Relaxed structures from a DFT study of Ru substituting for Al at the Σ9 (221)[1-10] symmetric tilt grain boundary in CsCl-type RuAl

They can include metastable forms and reference structures, such as a clean host or a free molecule. Learned potentials proposed many of the starting structures, and made any amorphous part.

A periodic cell (Al71Ru73, net moment 2.1 μB), relaxed in r2SCAN with the first 21 atoms held:
144
Lattice="6.328 6.328 0 -6.328 6.328 0 0 0 24.4298" pbc="T T T"
Al 0 2.816 0
Ru -2.109 4.213 0
Ru 2.109 4.213 0
Al -4.219 5.723 0
Al 0 5.723 0
Al 4.219 5.723 0
Al -2.109 9.144 0
Al 2.109 9.144 0
Ru 0 10.541 0
Ru -4.219 7.875 1.265
Ru 0 7.875 1.265
Ru 4.219 7.875 1.265
Al -2.109 6.27 1.67
Al 2.109 6.27 1.67
Al 0 12.598 1.67
Al -2.109 6.27 22.76
Al 2.109 6.27 22.76
Al 0 12.598 22.76
Ru -4.219 7.875 23.165
Ru 0 7.875 23.165
Ru 4.219 7.875 23.165
Ru -4.218 4.902 2.186
Ru 0 4.903 2.186
Ru 4.219 4.903 2.186
Al 2.111 3.621 2.646
Al -2.108 3.621 2.651
Al 0.002 9.948 2.651
Ru 0 2.115 2.938
Ru -2.105 8.443 2.938
Ru 2.111 8.439 2.938
Al -4.218 7.006 3.677
Al -0.001 7.005 3.686
Al 4.221 7.005 3.685
Ru -2.108 5.632 4.163
Ru 2.11 5.633 4.157
Ru 0 11.959 4.163
Al 0 4.191 4.644
Al -2.108 10.518 4.644
Al 2.11 10.507 4.641
Ru -2.108 2.811 5.09
Ru 2.109 2.81 5.08
Ru 0 9.139 5.09
Al -0.001 1.433 5.556
Al -2.107 7.762 5.556
Al 2.11 7.763 5.554
Ru -4.218 6.304 6.097
Ru 0.01 6.321 6.118
Ru 4.21 6.322 6.118
Al 2.11 4.883 6.64
Al -2.106 4.873 6.663
Al -0.002 11.201 6.663
Ru 0.008 3.5 7.115
Ru -2.115 9.828 7.115
Ru 2.11 9.816 7.125
Al -4.218 8.415 7.534
Al -2.111 2.126 7.555
Al 0.002 8.454 7.555
Ru -0.005 0.685 8.062
Ru -2.103 7.012 8.062
Ru 2.11 6.983 8.136
Al -4.218 5.646 8.529
Al -0.015 5.621 8.547
Al 4.235 5.621 8.547
Ru 2.11 4.183 9.181
Ru -2.12 4.193 9.283
Ru 0.011 10.52 9.283
Al 0.02 2.726 9.554
Al 2.11 9.019 9.581
Al -2.128 9.053 9.553
Ru -4.218 7.771 10.02
Ru -0.012 7.756 9.998
Ru 4.232 7.756 9.998
Al 0.019 0.061 10.551
Al -2.126 6.389 10.551
Ru 2.11 6.231 10.653
Ru -4.216 4.777 10.953
Ru -0.041 4.775 10.971
Ru 4.265 4.774 10.97
Al 2.11 3.549 12.113
Ru -0.001 2.139 12.209
Al -4.219 6.954 12.213
Al 0.002 6.95 12.197
Al 4.216 6.95 12.197
Ru -2.109 8.466 12.208
Ru 2.109 8.464 12.205
Al -2.117 3.527 12.373
Al 0.008 9.855 12.376
Ru -4.219 4.82 13.483
Ru 0.021 4.798 13.495
Ru 4.196 4.798 13.495
Al -0.006 0.074 13.89
Al -2.104 6.402 13.89
Al 2.109 6.405 13.871
Ru -4.219 7.776 14.402
Ru 0.004 7.769 14.39
Ru 4.214 7.769 14.39
Al -0.008 2.721 14.868
Al -2.102 9.049 14.868
Al 2.109 9.067 14.863
Ru -2.105 4.236 15.174
Ru 2.109 4.23 15.153
Ru -0.006 10.564 15.173
Al -4.219 5.669 15.901
Al -0.002 5.668 15.902
Al 4.219 5.668 15.902
Ru -0.001 0.712 16.381
Ru -2.108 7.041 16.381
Ru 2.109 7.041 16.371
Al -2.111 2.152 16.855
Al 2.109 2.15 16.863
Al 0.002 8.48 16.855
Ru -0.001 3.527 17.31
Ru -2.11 9.856 17.31
Ru 2.109 9.855 17.308
Al -2.111 4.897 17.773
Al 2.109 4.899 17.768
Al 0.001 11.225 17.773
Ru -4.219 6.342 18.326
Ru 0.001 6.342 18.325
Ru 4.218 6.342 18.325
Al 0.001 1.459 18.878
Al -2.11 7.787 18.878
Al 2.109 7.786 18.872
Ru -2.108 2.826 19.338
Ru 2.109 2.83 19.339
Ru -0.001 9.154 19.338
Al -0.001 4.202 19.786
Al -2.109 10.53 19.786
Al 2.109 10.528 19.784
Ru -2.111 5.645 20.267
Ru 2.109 5.645 20.266
Ru 0 11.972 20.267
Al -4.219 7.02 20.75
Al 0 7.018 20.749
Al 4.218 7.018 20.749
Ru -0.001 2.122 21.493
Ru -2.109 8.449 21.493
Ru 2.11 8.45 21.492
Al -2.109 3.626 21.778
Al 2.109 3.626 21.779
Al 0 9.954 21.778
Ru -4.218 4.91 22.24
Ru 0 4.909 22.241
Ru 4.219 4.909 22.241

A periodic cell (Al71Ru73, net moment 2.3 μB), relaxed in r2SCAN with the first 21 atoms held:
144
Lattice="6.328 6.328 0 -6.328 6.328 0 0 0 24.4298" pbc="T T T"
Al 0 2.816 0
Ru -2.109 4.213 0
Ru 2.109 4.213 0
Al -4.219 5.723 0
Al 0 5.723 0
Al 4.219 5.723 0
Al -2.109 9.144 0
Al 2.109 9.144 0
Ru 0 10.541 0
Ru -4.219 7.875 1.265
Ru 0 7.875 1.265
Ru 4.219 7.875 1.265
Al -2.109 6.27 1.67
Al 2.109 6.27 1.67
Al 0 12.598 1.67
Al -2.109 6.27 22.76
Al 2.109 6.27 22.76
Al 0 12.598 22.76
Ru -4.219 7.875 23.165
Ru 0 7.875 23.165
Ru 4.219 7.875 23.165
Ru -4.218 4.907 2.179
Ru 0.001 4.907 2.188
Ru 4.218 4.906 2.188
Al -2.107 3.624 2.649
Al 2.11 3.621 2.649
Al 0.001 9.952 2.648
Ru 0 2.117 2.937
Ru -2.106 8.445 2.937
Ru 2.112 8.444 2.935
Al -4.218 7.005 3.686
Al 0.001 7.012 3.683
Al 4.219 7.013 3.683
Ru -2.104 5.639 4.159
Ru 2.11 5.634 4.157
Ru -0.005 11.967 4.158
Al 0.001 4.189 4.644
Al -2.109 10.517 4.644
Al 2.11 10.531 4.608
Ru -2.116 2.822 5.091
Ru 2.109 2.808 5.088
Ru 0.007 9.15 5.09
Al 2.109 7.771 5.538
Al 0 1.44 5.562
Al -2.109 7.768 5.562
Ru -4.218 6.312 6.119
Ru 0.013 6.33 6.108
Ru 4.206 6.331 6.108
Al -2.098 4.893 6.646
Al 2.11 4.862 6.643
Al -0.01 11.22 6.644
Ru 0.002 3.51 7.122
Ru -2.109 9.838 7.122
Ru 2.11 9.841 7.104
Al -2.096 2.134 7.566
Al 2.11 2.127 7.571
Al -0.013 8.461 7.564
Ru 2.11 7.032 8.047
Ru -0.003 0.677 8.069
Ru -2.106 7.005 8.069
Al 0.025 5.655 8.528
Al 4.193 5.655 8.529
Al -4.218 5.62 8.564
Ru -2.083 4.214 9.225
Ru -0.027 10.542 9.224
Ru 2.109 4.216 9.252
Al 0.017 2.7 9.559
Al -2.127 9.029 9.558
Ru 2.109 9.105 9.57
Ru -4.218 7.739 10.036
Ru -0.001 7.756 10.037
Ru 4.22 7.756 10.038
Al 0.027 0.026 10.565
Al -2.135 6.354 10.565
Al 2.11 6.372 10.552
Ru -0.03 4.777 10.94
Ru 4.254 4.776 10.94
Ru -4.217 4.807 11.028
Al 2.11 3.522 12.11
Ru -0.013 2.124 12.211
Al -2.128 3.514 12.246
Al -0.007 6.911 12.222
Al 4.225 6.91 12.223
Al -4.219 6.992 12.243
Ru 2.109 8.409 12.237
Ru -2.098 8.452 12.211
Al 0.019 9.842 12.248
Ru -4.219 4.821 13.51
Ru 0.008 4.769 13.488
Ru 4.211 4.768 13.489
Al -0.007 0.07 13.899
Al -2.103 6.397 13.899
Al 2.109 6.378 13.894
Ru -4.219 7.756 14.434
Ru 0.004 7.751 14.406
Ru 4.214 7.752 14.406
Al -0.009 2.703 14.877
Al -2.1 9.031 14.878
Al 2.109 9.039 14.867
Ru -2.113 4.222 15.16
Ru 2.109 4.202 15.157
Ru 0.004 10.55 15.16
Al 0.003 5.646 15.899
Al 4.216 5.647 15.899
Al -4.218 5.654 15.926
Ru -0.003 0.694 16.392
Ru -2.105 7.022 16.392
Ru 2.109 7.024 16.386
Al -2.11 2.14 16.862
Al 2.109 2.138 16.88
Al 0.001 8.468 16.862
Ru -0.002 3.514 17.313
Ru -2.108 9.842 17.313
Ru 2.109 9.84 17.312
Al -2.11 4.882 17.777
Al 2.109 4.882 17.771
Al 0 11.21 17.777
Ru -4.219 6.331 18.338
Ru 0 6.331 18.325
Ru 4.218 6.331 18.325
Al 0 1.451 18.884
Al -2.11 7.779 18.884
Al 2.109 7.778 18.882
Ru -2.109 2.818 19.342
Ru 2.109 2.821 19.346
Ru 0 9.145 19.342
Al -0.001 4.195 19.788
Al -2.108 10.523 19.788
Al 2.109 10.519 19.789
Ru -2.11 5.638 20.269
Ru 2.109 5.638 20.267
Ru -0.001 11.966 20.269
Al -4.219 7.014 20.756
Al 0 7.012 20.751
Al 4.218 7.012 20.751
Ru -0.001 2.119 21.495
Ru -2.109 8.447 21.495
Ru 2.109 8.446 21.495
Al -2.11 3.624 21.78
Al 2.109 3.625 21.782
Al 0 9.952 21.78
Ru -4.218 4.906 22.243
Ru 0 4.906 22.243
Ru 4.218 4.907 22.243

A slab (Al71Ru73, net moment 8.2 μB), relaxed in r2SCAN with the first 21 atoms held:
144
Lattice="6.328 6.328 0 -6.328 6.328 0 0 0 36.23" pbc="T T F"
Al -2.109 6.254 15.664
Al 2.109 6.254 15.664
Al 0 12.582 15.664
Ru -4.219 7.867 16.067
Ru 0 7.867 16.067
Ru 4.219 7.867 16.067
Ru -2.109 4.2 17.331
Ru 2.109 4.2 17.331
Al -4.219 5.71 17.33
Al 0 5.71 17.33
Al 4.219 5.71 17.33
Ru 0 10.528 17.331
Al 0 2.807 17.37
Al -2.109 9.135 17.37
Al 2.109 9.135 17.37
Ru -4.219 7.859 18.601
Ru 0 7.859 18.601
Ru 4.219 7.859 18.601
Al -2.109 6.256 18.995
Al 2.109 6.256 18.995
Al 0 12.584 18.995
Ru -4.221 4.916 6.374
Ru -0.007 5.029 6.502
Ru 4.22 5.029 6.502
Al 2.107 6.522 6.738
Al 0.072 0.071 6.803
Al -2.186 6.399 6.802
Ru -4.221 7.745 7.273
Ru -0.019 7.69 7.282
Ru 4.233 7.691 7.282
Ru 2.106 9.132 7.702
Al 0.019 2.726 7.771
Al -2.132 9.054 7.771
Ru 2.107 4.258 8.018
Ru -2.057 4.186 8.066
Ru -0.057 10.514 8.066
Al -4.221 5.623 8.751
Al 0.001 5.653 8.86
Al 4.214 5.654 8.86
Ru 0.015 0.674 9.276
Ru -2.128 7.001 9.275
Ru 2.107 7.035 9.256
Al -2.09 2.102 9.741
Al 2.108 2.122 9.738
Al -0.023 8.43 9.741
Ru 0.001 3.493 10.201
Ru -2.114 9.821 10.201
Ru 2.107 9.818 10.164
Al -2.102 4.881 10.683
Al 2.108 4.869 10.678
Al -0.011 11.209 10.683
Ru -4.22 6.294 11.195
Ru 0.008 6.324 11.228
Ru 4.208 6.324 11.227
Al 0 1.429 11.775
Al -2.112 7.757 11.775
Al 2.108 7.758 11.77
Ru -2.125 2.816 12.219
Ru 2.108 2.804 12.229
Ru 0.013 9.144 12.22
Al -0.004 4.177 12.684
Al -2.109 10.506 12.684
Al 2.108 10.52 12.706
Ru -2.106 5.632 13.17
Ru 2.107 5.629 13.168
Ru -0.006 11.96 13.17
Al -4.22 7 13.636
Al 0.001 7.011 13.648
Al 4.215 7.011 13.648
Ru -0.001 2.108 14.398
Ru -2.109 8.437 14.398
Ru 2.109 8.436 14.399
Al -2.109 3.613 14.672
Al 2.109 3.611 14.673
Al 0 9.941 14.672
Ru -4.219 4.897 15.145
Ru 0 4.896 15.141
Ru 4.218 4.896 15.141
Ru -4.219 4.89 19.518
Ru 0 4.89 19.518
Ru 4.218 4.89 19.518
Al -2.11 3.608 19.982
Al 2.109 3.608 19.982
Al 0 9.935 19.982
Ru 0 2.097 20.279
Ru -2.11 8.425 20.279
Ru 2.109 8.425 20.279
Al -4.219 6.988 21.029
Al -0.001 6.988 21.029
Al 4.218 6.988 21.029
Ru -2.11 5.624 21.489
Ru 2.108 5.624 21.489
Ru -0.001 11.952 21.489
Al -0.001 4.188 21.976
Al -2.11 10.516 21.975
Al 2.109 10.516 21.975
Ru -2.11 2.798 22.42
Ru 2.109 2.798 22.42
Ru 0 9.126 22.42
Al 0 1.427 22.899
Al -2.11 7.755 22.899
Al 2.109 7.755 22.899
Ru -4.219 6.322 23.477
Ru -0.001 6.322 23.477
Ru 4.218 6.322 23.477
Al -2.11 4.882 23.955
Al 2.109 4.882 23.955
Al 0 11.21 23.955
Ru 0 3.507 24.443
Ru -2.11 9.835 24.443
Ru 2.109 9.835 24.443
Al -2.109 2.123 24.914
Al 2.109 2.123 24.914
Al 0 8.451 24.914
Ru 0 0.68 25.411
Ru -2.109 7.008 25.411
Ru 2.109 7.008 25.411
Al -4.219 5.586 25.973
Al 0 5.586 25.973
Al 4.218 5.586 25.973
Ru -2.11 4.217 26.448
Ru 2.109 4.217 26.448
Ru -0.001 10.545 26.448
Al -0.001 2.788 26.904
Al -2.11 9.116 26.904
Al 2.109 9.116 26.904
Ru -4.219 7.711 27.359
Ru -0.001 7.711 27.359
Ru 4.218 7.711 27.359
Al -0.001 0.001 27.902
Al -2.11 6.329 27.902
Al 2.108 6.329 27.902
Ru -4.22 4.895 28.494
Ru -0.001 4.895 28.494
Ru 4.218 4.895 28.494
Al -2.11 3.473 28.87
Al 2.109 3.473 28.87
Al 0 9.801 28.87
Ru 0 2.109 29.372
Ru -2.109 8.437 29.372
Ru 2.109 8.437 29.372
Al -4.219 7.091 29.735
Al -0.001 7.091 29.735
Al 4.218 7.091 29.735

A slab (Al71Ru73, net moment 10 μB), relaxed in r2SCAN with the first 21 atoms held:
144
Lattice="6.328 6.328 0 -6.328 6.328 0 0 0 36.23" pbc="T T F"
Al -2.109 6.254 15.664
Al 2.109 6.254 15.664
Al 0 12.582 15.664
Ru -4.219 7.867 16.067
Ru 0 7.867 16.067
Ru 4.219 7.867 16.067
Ru -2.109 4.2 17.331
Ru 2.109 4.2 17.331
Al -4.219 5.71 17.33
Al 0 5.71 17.33
Al 4.219 5.71 17.33
Ru 0 10.528 17.331
Al 0 2.807 17.37
Al -2.109 9.135 17.37
Al 2.109 9.135 17.37
Ru -4.219 7.859 18.601
Ru 0 7.859 18.601
Ru 4.219 7.859 18.601
Al -2.109 6.256 18.995
Al 2.109 6.256 18.995
Al 0 12.584 18.995
Ru -4.222 4.969 6.487
Ru -0.003 4.969 6.487
Ru 4.215 4.969 6.487
Al -0.003 0.106 6.806
Al -2.112 6.434 6.806
Al 2.106 6.434 6.806
Ru -4.221 7.701 7.258
Ru -0.003 7.701 7.258
Ru 4.216 7.701 7.258
Al -0.003 2.723 7.771
Al -2.112 9.051 7.771
Al 2.106 9.051 7.771
Ru -2.112 4.201 8.021
Ru 2.106 4.202 8.021
Ru -0.003 10.529 8.021
Al -4.221 5.652 8.836
Al -0.002 5.652 8.837
Al 4.216 5.652 8.837
Ru -0.002 0.686 9.278
Ru -2.111 7.014 9.278
Ru 2.107 7.014 9.278
Al -2.111 2.112 9.738
Al 2.107 2.112 9.738
Al -0.002 8.44 9.738
Ru -0.002 3.497 10.2
Ru -2.111 9.825 10.2
Ru 2.107 9.825 10.2
Al -2.111 4.876 10.668
Al 2.108 4.876 10.668
Al -0.002 11.204 10.668
Ru -4.22 6.321 11.227
Ru -0.001 6.321 11.227
Ru 4.218 6.322 11.227
Al -0.001 1.438 11.773
Al -2.111 7.765 11.773
Al 2.108 7.765 11.773
Ru -2.111 2.814 12.231
Ru 2.108 2.814 12.231
Ru -0.001 9.142 12.231
Al -0.002 4.182 12.683
Al -2.111 10.51 12.683
Al 2.108 10.51 12.683
Ru -2.111 5.633 13.166
Ru 2.107 5.632 13.167
Ru -0.002 11.96 13.166
Al -4.22 7.011 13.648
Al -0.001 7.011 13.648
Al 4.218 7.011 13.648
Ru 0 2.111 14.4
Ru -2.109 8.438 14.4
Ru 2.11 8.438 14.4
Al -2.109 3.613 14.673
Al 2.109 3.613 14.673
Al 0 9.941 14.673
Ru -4.219 4.897 15.14
Ru 0 4.897 15.139
Ru 4.218 4.897 15.14
Ru -4.217 4.892 19.518
Ru 0.001 4.888 19.517
Ru 4.22 4.892 19.518
Al -2.108 3.607 19.983
Al 2.112 3.607 19.983
Al 0.002 9.937 19.978
Ru 0.002 2.097 20.276
Ru -2.108 8.426 20.279
Ru 2.111 8.426 20.278
Al -4.215 6.989 21.036
Al 0.002 6.987 21.025
Al 4.219 6.989 21.035
Ru -2.106 5.624 21.489
Ru 2.111 5.623 21.489
Ru 0.002 11.953 21.488
Al 0.003 4.184 21.972
Al -2.107 10.518 21.974
Al 2.112 10.518 21.974
Ru -2.107 2.799 22.422
Ru 2.113 2.8 22.422
Ru 0.003 9.126 22.411
Al 0.003 1.425 22.902
Al -2.108 7.752 22.906
Al 2.114 7.752 22.905
Ru -4.213 6.32 23.484
Ru 0.004 6.318 23.467
Ru 4.22 6.32 23.484
Al -2.102 4.89 23.959
Al 2.11 4.89 23.959
Al 0.004 11.204 23.956
Ru 0.004 3.505 24.441
Ru -2.111 9.837 24.438
Ru 2.12 9.837 24.438
Al -2.106 2.118 24.915
Al 2.115 2.118 24.915
Al 0.005 8.457 24.878
Ru 0.005 0.665 25.41
Ru -2.085 7.013 25.437
Ru 2.095 7.013 25.438
Al -4.214 5.578 25.981
Al 0.005 5.588 25.95
Al 4.224 5.578 25.981
Ru -2.089 4.215 26.457
Ru 2.099 4.215 26.457
Ru 0.005 10.516 26.459
Al 0.005 2.759 26.888
Al -2.113 9.128 26.882
Al 2.124 9.128 26.882
Ru -4.21 7.711 27.36
Ru 0.006 7.7 27.42
Ru 4.221 7.711 27.36
Al -2.129 6.299 27.925
Al 2.141 6.299 27.926
Al 0.006 12.646 27.907
Ru -4.206 4.878 28.515
Ru 0.006 4.916 28.523
Ru 4.219 4.877 28.514
Al -2.094 3.48 28.89
Al 2.108 3.48 28.891
Al 0.006 9.854 28.935
Ru -2.043 8.415 29.336
Ru 2.056 8.417 29.337
Ru 0.007 2.111 29.357
Al -4.178 7.101 29.729
Al 4.191 7.1 29.729
Ru 0.009 7.045 29.781

A slab (Al71Ru73, net moment 8.6 μB), relaxed in r2SCAN with the first 21 atoms held:
144
Lattice="6.328 6.328 0 -6.328 6.328 0 0 0 36.23" pbc="T T F"
Al -2.109 6.254 15.664
Al 2.109 6.254 15.664
Al 0 12.582 15.664
Ru -4.219 7.867 16.067
Ru 0 7.867 16.067
Ru 4.219 7.867 16.067
Ru -2.109 4.2 17.331
Ru 2.109 4.2 17.331
Al -4.219 5.71 17.33
Al 0 5.71 17.33
Al 4.219 5.71 17.33
Ru 0 10.528 17.331
Al 0 2.807 17.37
Al -2.109 9.135 17.37
Al 2.109 9.135 17.37
Ru -4.219 7.859 18.601
Ru 0 7.859 18.601
Ru 4.219 7.859 18.601
Al -2.109 6.256 18.995
Al 2.109 6.256 18.995
Al 0 12.584 18.995
Ru -0.006 5.011 6.429
Ru 4.226 5.011 6.431
Ru -4.218 5.001 6.47
Al -0.004 0.115 6.809
Al -2.104 6.442 6.81
Ru 2.109 6.384 6.861
Ru -4.218 7.707 7.275
Ru -0.003 7.717 7.285
Ru 4.222 7.717 7.284
Al 2.109 9.066 7.705
Al 0.027 2.763 7.757
Al -2.136 9.091 7.757
Ru -2.119 4.185 8.016
Ru 0.009 10.513 8.016
Ru 2.109 4.199 8.085
Al -0.024 5.618 8.811
Al 4.242 5.618 8.812
Al -4.219 5.652 8.835
Ru 2.109 7.011 9.242
Ru -0.009 0.691 9.272
Ru -2.101 7.019 9.273
Al -2.098 2.123 9.758
Al -4.219 8.414 9.758
Al -0.012 8.451 9.758
Ru 0.008 3.496 10.202
Ru -2.117 9.824 10.202
Ru 2.109 9.799 10.187
Al -2.11 4.877 10.668
Al 2.109 4.875 10.695
Al 0.001 11.205 10.668
Ru -4.218 6.308 11.23
Ru 0.02 6.328 11.204
Ru 4.199 6.329 11.205
Al -0.002 1.43 11.774
Al -2.107 7.758 11.774
Al 2.109 7.777 11.821
Ru -2.103 2.818 12.235
Ru 2.109 2.808 12.236
Ru -0.006 9.146 12.234
Al 0.004 4.19 12.683
Al -2.114 10.518 12.683
Al 2.109 10.508 12.683
Ru -2.107 5.631 13.165
Ru 2.109 5.631 13.178
Ru -0.004 11.959 13.165
Al -4.219 7.007 13.649
Al -0.003 7.006 13.642
Al 4.221 7.006 13.642
Ru -0.002 2.11 14.402
Ru -2.105 8.438 14.402
Ru 2.11 8.44 14.41
Al -2.107 3.616 14.676
Al 2.11 3.612 14.677
Al -0.001 9.944 14.676
Ru -4.218 4.898 15.139
Ru 0.001 4.897 15.142
Ru 4.218 4.897 15.142
Ru -4.219 4.89 19.518
Ru 0 4.89 19.518
Ru 4.219 4.89 19.518
Al -2.11 3.607 19.982
Al 2.109 3.608 19.982
Al 0 9.935 19.982
Ru 0 2.097 20.278
Ru -2.11 8.425 20.278
Ru 2.109 8.425 20.278
Al -4.219 6.988 21.029
Al -0.001 6.988 21.029
Al 4.218 6.988 21.029
Ru -2.11 5.624 21.489
Ru 2.108 5.624 21.489
Ru -0.001 11.952 21.489
Al -0.001 4.188 21.975
Al -2.11 10.516 21.975
Al 2.109 10.516 21.975
Ru -2.11 2.798 22.42
Ru 2.109 2.798 22.42
Ru 0 9.126 22.42
Al 0 1.427 22.899
Al -2.11 7.755 22.899
Al 2.109 7.755 22.899
Ru -4.22 6.321 23.477
Ru -0.001 6.321 23.477
Ru 4.218 6.322 23.477
Al -2.11 4.882 23.955
Al 2.109 4.882 23.955
Al -0.001 11.21 23.954
Ru 0 3.507 24.443
Ru -2.11 9.835 24.443
Ru 2.109 9.835 24.443
Al -2.109 2.123 24.914
Al 2.109 2.123 24.914
Al 0 8.45 24.914
Ru 0 0.68 25.411
Ru -2.109 7.008 25.411
Ru 2.109 7.008 25.41
Al -4.219 5.586 25.973
Al 0 5.586 25.973
Al 4.218 5.586 25.973
Ru -2.11 4.217 26.447
Ru 2.109 4.217 26.447
Ru -0.001 10.545 26.447
Al -0.001 2.788 26.903
Al -2.11 9.116 26.903
Al 2.109 9.116 26.903
Ru -4.219 7.711 27.359
Ru -0.001 7.711 27.359
Ru 4.218 7.711 27.359
Al -0.001 0 27.901
Al -2.11 6.328 27.901
Al 2.108 6.328 27.901
Ru -4.22 4.895 28.494
Ru -0.001 4.895 28.494
Ru 4.217 4.895 28.494
Al -2.11 3.473 28.87
Al 2.109 3.473 28.87
Al -0.001 9.801 28.87
Ru 0 2.109 29.372
Ru -2.11 8.437 29.372
Ru 2.109 8.437 29.372
Al -4.22 7.091 29.735
Al -0.001 7.091 29.735
Al 4.218 7.091 29.735
